Relaxed structures from a DFT study of F on S's site in free-standing monolayer WSSe (Janus 2H)

They can include metastable forms and reference structures, such as a clean host or a free molecule. Learned potentials proposed many of the starting structures, and made any amorphous part.

A slab (FS35Se36W36, charge +2, net moment 1 μB), relaxed in r2SCAN+rVV10:
108
Lattice="19.4011 0 0 -9.7005 16.8018 0 0 0 19" pbc="T T F"
Se 0.001 1.866 7.86
Se 3.238 1.882 7.878
Se 6.466 1.869 7.909
Se 9.7 1.869 7.912
Se 12.938 1.871 7.907
Se 16.168 1.883 7.877
Se -1.632 4.66 7.876
Se 1.633 4.66 7.877
Se 4.852 4.668 7.908
Se 8.084 4.668 7.912
Se 11.318 4.667 7.912
Se 14.549 4.668 7.908
Se -3.237 7.462 7.908
Se -0.001 7.46 7.902
Se 3.237 7.464 7.908
Se 6.468 7.466 7.912
Se 9.7 7.468 7.913
Se 12.934 7.467 7.913
Se -4.854 10.267 7.914
Se -1.618 10.264 7.911
Se 1.618 10.263 7.91
Se 4.852 10.267 7.912
Se 8.085 10.268 7.913
Se 11.317 10.268 7.914
Se -6.471 13.068 7.911
Se -3.238 13.068 7.912
Se -0.002 13.068 7.912
Se 3.237 13.069 7.91
Se 6.472 13.067 7.909
Se 9.701 13.066 7.91
Se -8.095 15.857 7.881
Se -4.856 15.871 7.904
Se -1.619 15.871 7.911
Se 1.619 15.87 7.91
Se 4.857 15.872 7.902
Se 8.099 15.858 7.879
W 0.002 0.001 9.55
W -1.614 2.8 9.549
W 1.617 2.799 9.548
W 3.205 0.017 9.585
W 6.458 0.003 9.607
W 9.703 0.003 9.61
W 12.943 0.007 9.605
W 16.199 0.017 9.582
W 4.84 2.8 9.605
W 8.079 2.803 9.611
W 11.322 2.8 9.61
W 14.565 2.8 9.604
W -3.227 5.588 9.605
W 0.001 5.565 9.582
W 3.227 5.591 9.604
W 6.465 5.598 9.611
W 9.703 5.601 9.612
W 12.935 5.6 9.611
W -4.848 8.396 9.612
W -1.618 8.39 9.605
W 1.617 8.387 9.605
W 4.852 8.397 9.611
W 8.082 8.402 9.613
W 11.317 8.399 9.613
W -3.236 11.197 9.612
W 0.002 11.197 9.609
W 3.234 11.201 9.61
W 6.47 11.202 9.612
W 9.702 11.203 9.614
W 12.929 11.205 9.614
W -8.089 14.01 9.608
W -4.858 14.007 9.608
W -1.622 14.005 9.611
W 1.62 14.001 9.609
W 4.862 14.007 9.605
W 8.089 14.013 9.607
F 0.005 1.867 10.769
S 3.188 1.875 11.114
S 6.456 1.868 11.134
S 9.701 1.869 11.135
S 12.948 1.869 11.132
S 16.216 1.873 11.113
S -1.598 4.623 11.114
S 1.6 4.622 11.112
S 4.843 4.663 11.134
S 8.082 4.667 11.138
S 11.32 4.666 11.137
S 14.559 4.662 11.134
S 0 7.434 11.12
S -3.229 7.454 11.134
S 3.229 7.455 11.133
S 6.465 7.465 11.138
S 9.7 7.467 11.138
S 12.936 7.465 11.139
S -4.852 10.266 11.137
S -1.616 10.258 11.132
S 1.617 10.258 11.131
S 4.851 10.267 11.135
S 8.084 10.27 11.139
S 11.316 10.269 11.14
S -6.474 13.078 11.137
S -3.241 13.071 11.134
S 0 13.067 11.132
S 3.241 13.073 11.131
S 6.475 13.078 11.134
S 9.7 13.076 11.138
S -8.112 15.906 11.114
S -4.877 15.884 11.124
S -1.623 15.873 11.133
S 1.625 15.872 11.131
S 4.878 15.885 11.12
S 8.114 15.907 11.114

A slab (FS35Se36W36, charge +1), relaxed in r2SCAN+rVV10:
108
Lattice="19.4011 0 0 -9.7005 16.8018 0 0 0 19" pbc="T T F"
Se 0.002 1.867 7.86
Se 3.238 1.883 7.878
Se 6.466 1.87 7.906
Se 9.701 1.869 7.908
Se 12.936 1.871 7.903
Se 16.166 1.883 7.875
Se -1.633 4.662 7.876
Se 1.634 4.663 7.877
Se 4.854 4.669 7.907
Se 8.085 4.668 7.911
Se 11.317 4.668 7.91
Se 14.548 4.668 7.907
Se -3.237 7.464 7.905
Se 0 7.461 7.899
Se 3.237 7.465 7.905
Se 6.469 7.467 7.91
Se 9.701 7.467 7.912
Se 12.933 7.466 7.911
Se -4.853 10.266 7.909
Se -1.618 10.264 7.904
Se 1.618 10.265 7.902
Se 4.853 10.266 7.906
Se 8.085 10.265 7.909
Se 11.317 10.266 7.911
Se -6.471 13.065 7.906
Se -3.237 13.067 7.905
Se -0.001 13.068 7.902
Se 3.236 13.068 7.901
Se 6.472 13.066 7.903
Se 9.701 13.062 7.906
Se -8.095 15.856 7.878
Se -4.854 15.87 7.9
Se -1.618 15.87 7.904
Se 1.618 15.871 7.902
Se 4.856 15.871 7.896
Se 8.099 15.855 7.875
W 0.001 0 9.547
W -1.615 2.799 9.547
W 1.618 2.801 9.548
W 3.207 0.015 9.581
W 6.46 0.004 9.6
W 9.701 0.001 9.602
W 12.942 0.004 9.597
W 16.198 0.015 9.578
W 4.841 2.8 9.603
W 8.081 2.801 9.607
W 11.321 2.801 9.605
W 14.563 2.798 9.601
W -3.228 5.591 9.602
W 0 5.568 9.58
W 3.228 5.592 9.602
W 6.467 5.6 9.609
W 9.701 5.6 9.609
W 12.935 5.599 9.609
W -1.617 8.392 9.6
W 1.617 8.392 9.599
W 4.85 8.398 9.605
W 8.084 8.401 9.609
W 11.318 8.4 9.61
W 14.551 8.397 9.607
W -3.234 11.199 9.603
W 0 11.198 9.599
W 3.235 11.201 9.6
W 6.47 11.203 9.604
W 9.7 11.201 9.608
W 12.931 11.202 9.608
W -8.088 14.01 9.602
W -4.858 14.004 9.601
W -1.619 14.002 9.6
W 1.62 14.003 9.598
W 4.858 14.005 9.596
W 8.089 14.01 9.6
F 0.006 1.865 10.771
S 3.19 1.874 11.113
S 6.458 1.866 11.133
S 9.702 1.866 11.133
S 12.945 1.866 11.13
S 16.213 1.87 11.111
S -1.6 4.625 11.112
S 1.6 4.625 11.112
S 4.845 4.664 11.135
S 8.083 4.666 11.139
S 11.319 4.665 11.138
S 14.557 4.662 11.134
S 0 7.439 11.118
S -3.229 7.458 11.132
S 3.229 7.46 11.131
S 6.465 7.467 11.138
S 9.7 7.467 11.14
S 12.936 7.465 11.139
S -4.85 10.267 11.135
S -1.615 10.261 11.129
S 1.616 10.262 11.127
S 4.85 10.269 11.132
S 8.083 10.269 11.138
S 11.317 10.269 11.139
S -6.472 13.076 11.133
S -3.238 13.071 11.13
S 0.001 13.068 11.127
S 3.239 13.072 11.126
S 6.472 13.076 11.129
S 9.7 13.074 11.134
S -8.111 15.903 11.112
S -4.873 15.881 11.12
S -1.621 15.87 11.129
S 1.624 15.87 11.127
S 4.876 15.882 11.115
S 8.113 15.903 11.111

A slab (FS35Se36W36, net moment 1 μB), relaxed in r2SCAN+rVV10:
108
Lattice="19.4011 0 0 -9.7005 16.8018 0 0 0 19" pbc="T T F"
Se -8.042 15.828 7.829
Se 8.043 15.828 7.828
Se 0.001 1.853 7.934
Se 3.212 1.895 7.929
Se 6.457 1.874 7.946
Se 9.701 1.871 7.948
Se 12.945 1.874 7.945
Se 16.19 1.895 7.929
Se -1.626 4.662 7.917
Se 1.627 4.663 7.916
Se 4.85 4.663 7.94
Se 8.083 4.662 7.944
Se 11.319 4.662 7.944
Se 14.552 4.663 7.941
Se -3.234 7.466 7.924
Se 0 7.47 7.917
Se 3.235 7.466 7.923
Se 6.467 7.458 7.932
Se 9.701 7.456 7.933
Se 12.936 7.458 7.932
Se -4.845 10.261 7.921
Se -1.616 10.271 7.921
Se 1.616 10.271 7.921
Se 4.846 10.261 7.92
Se 8.081 10.253 7.915
Se 11.321 10.253 7.915
Se -6.452 13.049 7.901
Se 6.452 13.049 7.9
Se 9.701 13.047 7.89
Se -3.229 13.072 7.921
Se 0 13.075 7.927
Se 3.229 13.072 7.92
Se -4.849 15.879 7.924
Se -1.617 15.877 7.936
Se 1.618 15.877 7.936
Se 4.849 15.879 7.923
W 9.7 16.694 9.472
W 3.2 0.006 9.599
W 6.46 0.003 9.633
W 9.701 0.001 9.639
W 12.942 0.003 9.633
W 16.202 0.005 9.598
W -1.591 2.827 9.618
W 1.592 2.828 9.618
W 4.829 2.799 9.643
W 8.078 2.8 9.644
W 11.324 2.8 9.644
W 14.573 2.799 9.642
W -3.228 5.606 9.628
W 0.001 5.597 9.611
W 3.23 5.606 9.628
W 6.464 5.599 9.639
W 9.701 5.597 9.64
W 12.938 5.598 9.639
W -4.848 8.4 9.624
W -1.616 8.403 9.618
W 1.617 8.403 9.618
W 4.849 8.4 9.624
W 8.083 8.397 9.625
W 11.319 8.397 9.625
W -6.466 11.197 9.612
W -3.233 11.203 9.619
W 0 11.204 9.62
W 3.234 11.203 9.618
W 6.467 11.197 9.612
W 9.701 11.193 9.604
W -8.076 13.995 9.576
W -4.856 14 9.611
W -1.619 14.005 9.626
W 1.62 14.004 9.626
W 4.857 14 9.61
W 8.077 13.995 9.576
F 0.001 2.249 10.938
S 3.174 1.858 11.148
S 16.228 1.857 11.148
S 0.001 7.465 11.145
S -4.851 10.271 11.148
S -1.617 10.27 11.148
S 1.617 10.27 11.148
S 4.851 10.272 11.148
S 8.086 10.272 11.144
S 11.316 10.272 11.144
S -6.479 13.072 11.133
S -3.242 13.071 11.148
S 3.243 13.071 11.148
S 6.479 13.072 11.133
S 9.701 13.073 11.11
S -8.131 15.885 11.097
S -4.881 15.872 11.137
S 4.882 15.872 11.136
S 8.13 15.884 11.097
S 6.451 1.865 11.169
S 9.701 1.865 11.171
S 12.952 1.864 11.168
S -1.608 4.675 11.152
S 1.609 4.676 11.152
S 4.839 4.67 11.166
S 8.081 4.668 11.172
S 11.321 4.668 11.172
S 14.563 4.669 11.166
S -3.229 7.474 11.154
S 3.23 7.474 11.154
S 6.465 7.472 11.16
S 9.701 7.471 11.16
S 12.937 7.471 11.16
S 0 13.068 11.153
S -1.624 15.867 11.162
S 1.625 15.867 11.162

A slab (FS35Se36W36, net moment 1 μB), relaxed in r2SCAN+rVV10:
108
Lattice="19.4011 0 0 -9.7005 16.8018 0 0 0 19" pbc="T T F"
Se 16.112 1.852 7.828
Se -1.632 4.724 7.827
Se -0.013 1.874 7.934
Se 3.232 1.879 7.917
Se 6.464 1.869 7.923
Se 9.69 1.867 7.919
Se 12.909 1.864 7.898
Se 1.63 4.635 7.929
Se 4.844 4.67 7.941
Se 8.072 4.672 7.931
Se 11.3 4.672 7.913
Se 14.531 4.678 7.888
Se -3.244 7.491 7.899
Se 0.009 7.464 7.923
Se 3.233 7.456 7.946
Se 6.46 7.47 7.946
Se 9.688 7.474 7.933
Se 12.921 7.479 7.913
Se -4.856 10.276 7.919
Se -1.613 10.271 7.92
Se 1.623 10.264 7.937
Se 4.852 10.266 7.949
Se 8.078 10.272 7.946
Se 11.307 10.275 7.932
Se -6.471 13.069 7.924
Se -3.232 13.068 7.92
Se 0.005 13.065 7.927
Se 3.24 13.065 7.937
Se 6.477 13.073 7.947
Se 9.695 13.071 7.942
Se -8.095 15.863 7.917
Se -4.85 15.868 7.917
Se -1.617 15.867 7.92
Se 1.616 15.863 7.92
Se 4.858 15.862 7.923
Se 8.117 15.872 7.929
W 17.691 2.856 9.47
W 0.032 0.008 9.619
W 3.228 0.003 9.612
W 6.466 0 9.618
W 9.701 0 9.617
W 12.934 0.007 9.609
W 16.189 0.027 9.598
W 1.625 2.767 9.619
W 4.85 2.794 9.628
W 8.08 2.8 9.623
W 11.312 2.803 9.61
W 14.541 2.798 9.574
W -3.237 5.61 9.574
W -0.014 5.57 9.598
W 3.219 5.583 9.643
W 6.462 5.599 9.639
W 9.695 5.602 9.624
W 12.925 5.605 9.601
W -1.623 8.397 9.609
W 1.614 8.394 9.633
W 4.845 8.396 9.646
W 8.079 8.403 9.641
W 11.313 8.404 9.625
W 14.546 8.404 9.61
W -6.469 11.204 9.624
W -3.233 11.201 9.617
W -0.001 11.198 9.626
W 3.232 11.202 9.64
W 6.468 11.207 9.646
W 9.699 11.206 9.64
W -8.079 14.004 9.629
W -4.851 14.002 9.618
W -1.617 14.001 9.62
W 1.619 14.003 9.626
W 4.855 14.007 9.633
W 8.092 14.022 9.643
F 0.327 1.677 10.938
S 9.703 1.867 11.146
S 12.943 1.877 11.131
S 16.204 1.901 11.095
S -1.628 4.62 11.096
S 1.576 4.621 11.148
S 11.321 4.667 11.142
S 14.554 4.665 11.107
S -0.015 7.439 11.136
S -3.238 7.455 11.131
S 12.936 7.464 11.142
S -4.849 10.265 11.147
S -1.621 10.259 11.147
S -3.234 13.068 11.148
S -4.854 15.87 11.144
S -1.617 15.869 11.148
S 1.622 15.876 11.147
S 4.867 15.895 11.136
S 8.103 15.926 11.149
S 3.233 1.857 11.152
S 6.469 1.861 11.153
S 4.844 4.656 11.167
S 8.085 4.663 11.159
S 3.221 7.455 11.17
S 6.465 7.464 11.173
S 9.703 7.466 11.16
S 1.609 10.263 11.163
S 4.847 10.269 11.173
S 8.085 10.271 11.173
S 11.321 10.268 11.16
S -6.461 13.069 11.154
S -0.002 13.069 11.153
S 3.234 13.077 11.163
S 6.471 13.085 11.17
S 9.707 13.078 11.167
S -8.075 15.873 11.152

A slab (FS35Se36W36, charge +1), relaxed in HSE06:
108
Lattice="19.3317 0 0 -9.6658 16.7417 0 0 0 19" pbc="T T F"
Se 0 1.86 7.86
Se 3.227 1.878 7.876
Se 6.445 1.865 7.907
Se 9.666 1.863 7.913
Se 12.887 1.865 7.908
Se 16.106 1.878 7.878
Se -1.629 4.645 7.877
Se 1.629 4.646 7.877
Se 4.839 4.654 7.907
Se 8.057 4.653 7.915
Se 11.276 4.653 7.916
Se 14.493 4.653 7.909
Se -3.227 7.439 7.908
Se 0 7.435 7.901
Se 3.227 7.439 7.907
Se 6.447 7.441 7.915
Se 9.666 7.441 7.919
Se 12.885 7.441 7.916
Se -4.835 10.229 7.913
Se -1.612 10.229 7.908
Se 1.612 10.229 7.908
Se 4.836 10.229 7.913
Se 8.056 10.228 7.915
Se 11.276 10.228 7.916
Se -6.447 13.018 7.907
Se -3.224 13.021 7.908
Se 0 13.021 7.909
Se 3.224 13.021 7.908
Se 6.447 13.018 7.907
Se 9.666 13.014 7.908
Se -8.068 15.798 7.877
Se -4.837 15.814 7.9
Se -1.612 15.813 7.908
Se 1.612 15.814 7.908
Se 4.838 15.814 7.901
Se 8.068 15.798 7.877
W 0 -0.001 9.543
W -1.612 2.791 9.545
W 1.612 2.791 9.543
W 3.194 0.016 9.576
W 6.437 0.005 9.598
W 9.666 0.001 9.604
W 12.896 0.005 9.599
W 16.139 0.016 9.577
W 4.824 2.79 9.598
W 8.052 2.792 9.607
W 11.28 2.792 9.608
W 14.508 2.79 9.6
W 0 5.548 9.577
W -3.217 5.572 9.599
W 3.218 5.573 9.598
W 6.443 5.58 9.609
W 9.666 5.58 9.612
W 12.889 5.58 9.61
W -1.612 8.362 9.599
W 1.612 8.361 9.599
W 4.833 8.367 9.607
W 8.055 8.371 9.612
W 11.277 8.371 9.613
W 14.499 8.367 9.608
W -6.447 11.163 9.608
W -3.223 11.16 9.604
W 0 11.158 9.602
W 3.223 11.16 9.604
W 6.447 11.163 9.607
W 9.666 11.162 9.609
W -8.059 13.959 9.598
W -4.841 13.955 9.599
W -1.614 13.953 9.602
W 1.614 13.953 9.602
W 4.841 13.955 9.599
W 8.06 13.959 9.598
F 0.002 1.859 10.762
S 3.182 1.867 11.104
S 6.433 1.861 11.128
S 9.666 1.86 11.132
S 12.898 1.861 11.129
S 16.151 1.867 11.105
S -1.596 4.612 11.106
S 1.597 4.611 11.104
S 4.826 4.647 11.128
S 8.053 4.649 11.137
S 11.279 4.649 11.138
S 14.505 4.647 11.13
S -3.217 7.431 11.128
S 0 7.411 11.113
S 3.217 7.431 11.128
S 6.442 7.439 11.137
S 9.666 7.441 11.14
S 12.89 7.439 11.138
S -4.833 10.231 11.132
S -1.61 10.224 11.127
S 1.61 10.223 11.127
S 4.833 10.231 11.132
S 8.055 10.234 11.137
S 11.277 10.234 11.137
S -6.45 13.03 11.128
S -3.228 13.026 11.127
S 0 13.021 11.127
S 3.228 13.025 11.127
S 6.45 13.03 11.128
S 9.666 13.029 11.129
S -8.081 15.843 11.104
S -4.858 15.826 11.113
S -1.617 15.814 11.127
S 1.618 15.814 11.127
S 4.859 15.826 11.114
S 8.082 15.843 11.104

A slab (FS35Se36W36, charge -1), relaxed in r2SCAN+rVV10:
108
Lattice="19.4011 0 0 -9.7005 16.8018 0 0 0 19" pbc="T T F"
Se 0.003 1.877 7.791
Se -8.061 15.84 7.816
Se 8.062 15.838 7.812
Se 3.191 1.901 7.939
Se 16.213 1.902 7.937
Se 4.846 4.658 7.947
Se 14.556 4.659 7.947
Se -3.23 7.462 7.925
Se 0 7.461 7.917
Se 3.231 7.462 7.924
Se 6.465 7.454 7.939
Se 9.701 7.453 7.94
Se 12.938 7.454 7.94
Se -4.847 10.261 7.921
Se -1.615 10.268 7.922
Se 1.615 10.268 7.921
Se 4.847 10.261 7.92
Se 8.081 10.251 7.915
Se 11.322 10.251 7.916
Se 9.702 13.044 7.88
Se -6.456 13.054 7.893
Se -3.23 13.072 7.918
Se 0 13.076 7.925
Se 3.229 13.072 7.916
Se 6.457 13.054 7.892
Se -4.849 15.88 7.909
Se -1.619 15.881 7.938
Se 1.618 15.881 7.937
Se 4.848 15.879 7.906
Se 6.444 1.877 7.955
Se 9.701 1.873 7.954
Se 12.958 1.877 7.953
Se -1.618 4.625 7.954
Se 1.618 4.627 7.952
Se 8.081 4.66 7.954
Se 11.321 4.66 7.954
W -0.004 0.009 9.417
W 6.451 0 9.632
W 9.701 0.001 9.641
W 12.95 -0.001 9.63
W -1.48 2.734 9.63
W 1.485 2.741 9.632
W -3.24 5.609 9.633
W 0.001 5.605 9.622
W 3.241 5.609 9.633
W 6.459 5.595 9.646
W 9.701 5.596 9.648
W 12.943 5.594 9.646
W -4.843 8.402 9.626
W -1.613 8.4 9.62
W 1.613 8.4 9.619
W 4.844 8.402 9.625
W 8.082 8.398 9.629
W 11.32 8.398 9.629
W -6.467 11.204 9.609
W -3.234 11.205 9.616
W 0 11.206 9.618
W 3.235 11.205 9.615
W 6.468 11.204 9.608
W 9.701 11.196 9.6
W -4.859 14.005 9.602
W -1.62 14.005 9.623
W 1.62 14.005 9.622
W 4.86 14.005 9.6
W 8.088 14.002 9.559
W 11.314 14.003 9.56
W -6.506 16.792 9.578
W 6.506 16.79 9.574
W 4.82 2.807 9.652
W 8.075 2.796 9.652
W 11.328 2.796 9.651
W 14.582 2.807 9.651
S 3.139 1.836 11.14
S 16.265 1.833 11.139
S -1.604 4.649 11.132
S 1.606 4.654 11.133
S -4.853 10.277 11.147
S -1.617 10.272 11.146
S 1.618 10.272 11.145
S 4.853 10.278 11.146
S 8.085 10.278 11.142
S 11.316 10.278 11.142
S -6.488 13.088 11.124
S -3.247 13.075 11.143
S 3.248 13.074 11.141
S 6.488 13.087 11.122
S 9.7 13.083 11.101
S -8.165 15.922 11.062
S -4.894 15.871 11.13
S 4.894 15.87 11.128
S 8.161 15.922 11.063
S 6.439 1.859 11.172
S 9.702 1.862 11.177
S 12.964 1.858 11.17
F 0.01 2.414 11.209
S 4.834 4.668 11.179
S 8.079 4.665 11.178
S 11.324 4.664 11.178
S 14.568 4.667 11.179
S -3.225 7.476 11.161
S 0.001 7.468 11.153
S 3.226 7.477 11.159
S 6.461 7.474 11.162
S 9.701 7.473 11.164
S 12.941 7.473 11.162
S 0.001 13.07 11.15
S -1.628 15.865 11.16
S 1.629 15.865 11.159

A slab (FS35Se36W36, charge -1, net moment 2 μB), relaxed in r2SCAN+rVV10:
108
Lattice="19.4011 0 0 -9.7005 16.8018 0 0 0 19" pbc="T T F"
Se -8.036 15.83 7.826
Se 8.038 15.83 7.826
Se 3.221 1.892 7.922
Se 6.46 1.875 7.949
Se 12.942 1.875 7.949
Se 16.182 1.892 7.922
Se -1.626 4.668 7.917
Se 1.627 4.668 7.917
Se 4.853 4.665 7.942
Se 8.084 4.663 7.949
Se 11.318 4.662 7.948
Se 14.549 4.665 7.942
Se -3.235 7.466 7.93
Se 0.001 7.469 7.923
Se 3.236 7.466 7.93
Se 6.468 7.459 7.936
Se 9.701 7.458 7.938
Se 12.935 7.459 7.936
Se -4.845 10.263 7.923
Se -1.615 10.272 7.924
Se 1.617 10.272 7.924
Se 4.846 10.263 7.924
Se 8.081 10.256 7.918
Se 11.321 10.256 7.918
Se -6.45 13.052 7.904
Se -3.227 13.072 7.923
Se 0.001 13.075 7.931
Se 3.228 13.072 7.923
Se 6.451 13.052 7.904
Se 9.701 13.052 7.895
Se -4.846 15.88 7.926
Se -1.615 15.877 7.939
Se 1.616 15.877 7.939
Se 4.848 15.88 7.927
Se 0.001 1.851 7.95
Se 9.701 1.87 7.951
W 9.701 16.669 9.48
W 3.202 0.006 9.6
W 6.464 0 9.634
W 9.701 0 9.64
W 12.938 0 9.634
W 16.2 0.006 9.6
W -1.623 2.83 9.616
W 1.625 2.83 9.616
W 4.83 2.798 9.641
W 8.083 2.801 9.648
W 11.319 2.801 9.648
W 14.573 2.798 9.641
W -3.229 5.601 9.63
W 0.001 5.596 9.613
W 3.231 5.601 9.631
W 6.466 5.599 9.641
W 9.701 5.598 9.642
W 12.936 5.599 9.64
W -4.851 8.403 9.626
W -1.611 8.408 9.621
W 1.613 8.408 9.621
W 4.852 8.403 9.626
W 8.082 8.402 9.628
W 11.32 8.402 9.628
W -6.466 11.196 9.614
W -3.232 11.205 9.62
W 0.001 11.203 9.622
W 3.233 11.205 9.62
W 6.467 11.196 9.614
W 9.701 11.196 9.604
W -8.073 14.004 9.578
W -4.85 14.002 9.611
W -1.619 14.005 9.628
W 1.621 14.005 9.628
W 4.851 14.002 9.611
W 8.075 14.005 9.578
F 0.001 2.247 10.908
S 0.001 7.464 11.144
S -4.85 10.273 11.148
S 4.851 10.273 11.149
S 8.087 10.276 11.144
S 11.315 10.276 11.144
S -6.476 13.075 11.13
S -3.241 13.071 11.149
S 3.242 13.071 11.15
S 6.477 13.075 11.131
S 9.701 13.079 11.106
S -8.122 15.885 11.105
S -4.878 15.872 11.136
S 4.879 15.872 11.136
S 8.124 15.885 11.106
S 3.185 1.855 11.153
S 6.453 1.864 11.167
S 9.701 1.864 11.174
S 12.95 1.864 11.167
S 16.217 1.855 11.153
S -1.613 4.674 11.151
S 1.614 4.674 11.152
S 4.841 4.667 11.164
S 8.082 4.669 11.173
S 11.321 4.669 11.173
S 14.561 4.667 11.164
S -3.229 7.475 11.151
S 3.23 7.475 11.151
S 6.466 7.473 11.16
S 9.701 7.474 11.16
S 12.937 7.473 11.16
S -1.617 10.272 11.15
S 1.618 10.272 11.15
S 0.001 13.068 11.153
S -1.622 15.866 11.163
S 1.623 15.866 11.163

A slab (FS35Se36W36, charge -1, net moment 2 μB), relaxed in HSE06:
108
Lattice="19.3317 0 0 -9.6658 16.7417 0 0 0 19" pbc="T T F"
Se -8.013 15.784 7.831
Se 8.012 15.784 7.831
Se 3.228 1.879 7.902
Se 6.443 1.863 7.939
Se 9.665 1.859 7.941
Se 12.887 1.863 7.94
Se 16.099 1.877 7.9
Se 4.838 4.647 7.934
Se 8.056 4.644 7.938
Se 11.276 4.644 7.938
Se 14.496 4.646 7.934
Se -1.615 4.653 7.925
Se 1.62 4.656 7.923
Se -3.224 7.436 7.921
Se 0.001 7.441 7.916
Se 3.226 7.437 7.921
Se 6.445 7.432 7.927
Se 9.667 7.431 7.928
Se 12.889 7.431 7.927
Se -4.828 10.225 7.916
Se -1.61 10.232 7.918
Se 1.611 10.232 7.918
Se 4.83 10.226 7.916
Se 8.053 10.221 7.911
Se 11.28 10.22 7.91
Se -6.428 13.007 7.897
Se -3.216 13.023 7.916
Se 0 13.024 7.923
Se 3.216 13.022 7.916
Se 6.429 13.008 7.897
Se 9.666 13.01 7.891
Se -4.829 15.82 7.923
Se -1.609 15.815 7.93
Se 1.608 15.815 7.93
Se 4.828 15.819 7.922
Se -0.001 1.882 7.957
W 9.667 16.639 9.475
W 3.201 0.012 9.595
W 6.445 -0.001 9.623
W 16.128 0.011 9.595
W 1.675 2.801 9.617
W 4.821 2.777 9.63
W 8.055 2.787 9.634
W 11.276 2.787 9.634
W 14.509 2.775 9.631
W 17.651 2.79 9.616
W -3.226 5.584 9.619
W 0.006 5.592 9.613
W 3.228 5.585 9.62
W 6.446 5.577 9.627
W 9.666 5.578 9.628
W 12.887 5.576 9.627
W -4.833 8.371 9.614
W -1.609 8.374 9.611
W 1.609 8.375 9.611
W 4.835 8.372 9.614
W 8.055 8.37 9.615
W 11.278 8.37 9.615
W -6.443 11.16 9.602
W -3.221 11.163 9.61
W 0 11.162 9.612
W 3.222 11.163 9.61
W 6.444 11.16 9.602
W 9.666 11.157 9.594
W -4.834 13.947 9.602
W 4.833 13.947 9.602
W -8.043 13.953 9.569
W -1.612 13.951 9.617
W 1.612 13.951 9.617
W 8.043 13.953 9.569
W 0 16.738 9.628
W 3.22 16.739 9.622
F 0.004 2.299 10.885
S 4.831 4.647 11.148
S 14.503 4.646 11.148
S -1.617 4.657 11.132
S 1.621 4.662 11.137
S -3.221 7.447 11.14
S 0.001 7.447 11.138
S 3.223 7.449 11.14
S 6.444 7.445 11.144
S 9.666 7.446 11.144
S 12.889 7.444 11.144
S -4.835 10.236 11.134
S -1.612 10.234 11.137
S 1.612 10.234 11.137
S 4.836 10.237 11.134
S 8.058 10.239 11.129
S 11.275 10.239 11.129
S -6.454 13.027 11.12
S -3.229 13.022 11.136
S 0 13.019 11.141
S 3.228 13.022 11.136
S 6.454 13.028 11.12
S 9.666 13.034 11.095
S -8.095 15.83 11.091
S -4.855 15.811 11.124
S -1.615 15.805 11.15
S 1.614 15.804 11.15
S 4.853 15.809 11.124
S 8.094 15.83 11.089
S 3.208 1.836 11.167
S 16.119 1.832 11.169
S 6.438 1.853 11.155
S 9.665 1.854 11.158
S 12.892 1.852 11.155
S 11.278 4.65 11.156
S 8.055 4.65 11.156

A slab (FS35Se36W36, charge -1), relaxed in HSE06:
108
Lattice="19.3317 0 0 -9.6658 16.7417 0 0 0 19" pbc="T T F"
Se 0.001 1.878 7.847
Se -8.023 15.776 7.818
Se 8.024 15.776 7.817
Se -3.22 7.436 7.937
Se 0 7.438 7.929
Se 3.22 7.436 7.935
Se 6.441 7.425 7.948
Se 9.667 7.424 7.95
Se 12.891 7.425 7.95
Se -4.829 10.223 7.929
Se -1.61 10.232 7.932
Se 1.609 10.232 7.93
Se 4.829 10.223 7.927
Se 8.051 10.211 7.921
Se 11.282 10.211 7.923
Se -6.431 13.004 7.898
Se -3.216 13.024 7.926
Se -0.001 13.03 7.935
Se 3.215 13.024 7.924
Se 6.431 13.004 7.896
Se 9.666 12.994 7.883
Se -4.829 15.823 7.919
Se -1.612 15.824 7.949
Se 1.611 15.824 7.948
Se 4.828 15.822 7.916
Se 3.179 1.895 7.952
Se 6.421 1.871 7.968
Se 9.666 1.866 7.968
Se 12.911 1.871 7.968
Se 16.153 1.895 7.952
Se -1.612 4.618 7.963
Se 1.613 4.618 7.962
Se 4.828 4.64 7.959
Se 8.052 4.642 7.966
Se 11.281 4.642 7.967
Se 14.505 4.641 7.961
W 9.667 16.723 9.418
W 6.429 -0.001 9.639
W 9.666 0 9.648
W 12.902 -0.002 9.637
W -3.227 5.591 9.642
W 0 5.59 9.631
W 3.228 5.591 9.641
W -4.828 8.372 9.632
W -1.608 8.373 9.626
W 1.608 8.373 9.625
W 4.828 8.372 9.63
W 8.053 8.366 9.632
W 11.279 8.366 9.634
W -6.444 11.162 9.611
W -3.223 11.165 9.621
W 0 11.166 9.624
W 3.223 11.164 9.619
W 6.444 11.161 9.609
W 9.666 11.153 9.6
W 8.056 13.948 9.558
W 11.275 13.948 9.559
W -4.841 13.953 9.605
W -1.614 13.954 9.629
W 1.614 13.954 9.628
W 4.84 13.952 9.602
W -6.482 16.726 9.582
W 6.481 16.725 9.581
W -1.502 2.756 9.65
W 1.504 2.757 9.65
W 4.8 2.794 9.661
W 8.046 2.786 9.66
W 11.286 2.786 9.66
W 14.532 2.794 9.661
W 6.436 5.574 9.653
W 9.666 5.575 9.655
W 12.896 5.574 9.654
S 3.135 1.821 11.147
S 16.198 1.82 11.146
S -1.604 4.653 11.145
S 1.605 4.654 11.145
S -4.836 10.242 11.147
S -1.612 10.237 11.148
S 1.612 10.237 11.147
S 4.837 10.241 11.145
S 8.057 10.241 11.14
S 11.274 10.241 11.141
S -6.465 13.038 11.121
S -3.236 13.027 11.143
S 3.236 13.026 11.142
S 6.465 13.038 11.119
S 9.665 13.034 11.095
S -4.876 15.81 11.131
S 4.875 15.808 11.129
S -8.134 15.854 11.063
S 8.134 15.854 11.062
S 6.417 1.852 11.175
S 9.666 1.854 11.181
S 12.916 1.851 11.175
F -0.001 2.432 11.181
S 8.049 4.649 11.182
S 11.282 4.648 11.182
S 4.817 4.652 11.182
S 14.516 4.651 11.183
S 0.001 7.448 11.157
S 6.438 7.448 11.163
S 9.666 7.447 11.166
S 12.893 7.447 11.165
S -3.216 7.454 11.162
S 3.217 7.454 11.161
S 0 13.023 11.152
S -1.622 15.807 11.164
S 1.622 15.807 11.163
